Relaxed structures: Fm-3m AcH2(110) on Pm-3m KZnF3(110)

1 cell of AcH2(110) on 1 of KZnF3(110), with [1-10] along [001]; the film is strained by −3.3% and −3.3% in the plane and +1.8% along its normal. The learned potential PET-MAD placed the film on the substrate, for up to three pairs of terminations. DFT then relaxed up to 6 Å on each side of the interface, with the rest of the substrate held and the rest of the film rigid, and the same atoms of each slab alone.

The interface (6 Ac, 21 F, 12 H, 7 K and 7 Zn atoms), relaxed in r2SCAN+rVV10:
53
Lattice="4.0344 0 0 0 5.7055 0 0 0 46.08" pbc="T T F"
F 2.018 4.292 6.955
K 4.034 5.515 8.032
F 4.032 2.564 8.113
Zn 2.015 2.871 8.171
F 2.017 1.279 9.365
F 2.014 4.135 9.714
F 0 0.022 10.961
K 0 2.811 10.987
Zn 2.017 5.703 10.956
F 2.017 1.426 12.392
F 2.017 4.279 12.392
K 0 0 13.818
F 0 2.853 13.818
Zn 2.017 2.853 13.818
F 2.017 1.426 15.245
F 2.017 4.279 15.245
F 0 0 16.671
Zn 2.017 0 16.671
K 0 2.853 16.671
F 2.017 1.426 18.097
F 2.017 4.279 18.097
K 0 0 19.524
F 0 2.853 19.524
Zn 2.017 2.853 19.524
F 2.017 1.426 20.95
F 2.017 4.279 20.95
K 0 2.834 22.34
F 0 0 22.371
Zn 2.017 5.693 22.375
F 2.017 4.192 23.723
F 2.018 1.328 23.891
Zn 2.018 2.871 25.213
F 0.001 2.768 25.336
K 0.001 5.687 25.277
F 2.019 4.482 26.498
Ac 2.02 3.561 28.754
H 0.003 2.165 28.924
H 0.003 4.954 28.897
Ac 0.002 0.679 30.912
H 2.019 2.16 30.872
H 2.019 4.889 30.853
H 0.003 2.049 33.032
Ac 2.02 3.521 33.029
H 0.003 4.994 33.025
Ac 0.003 0.662 35.12
H 2.016 2.11 35.13
H 2.02 4.92 35.132
Ac 2.02 3.517 37.215
H 0.002 2.033 37.265
H 4.031 4.996 37.265
H 2.019 2.016 39.22
H 2.021 5.014 39.229
Ac 0.004 0.665 39.251

The strained slab of Fm-3m AcH2(110) alone (6 Ac and 12 H atoms), relaxed in r2SCAN+rVV10:
18
Lattice="4.0344 0 0 0 5.7055 0 0 0 24" pbc="T T F"
H 0.002 1.899 6.746
H 0.002 4.701 6.747
Ac 2.019 3.3 6.837
Ac 0.003 0.447 8.804
H 2.02 1.931 8.792
H 2.02 4.669 8.793
H 0.004 1.821 10.939
Ac 2.021 3.3 10.941
H 0.004 4.778 10.939
Ac 0.006 0.446 13.032
H 2.019 1.894 13.042
H 2.023 4.704 13.044
Ac 2.023 3.301 15.127
H 0.005 1.817 15.177
H 0 4.78 15.177
H 2.022 1.8 17.132
H 2.024 4.798 17.142
Ac 0.007 0.449 17.163
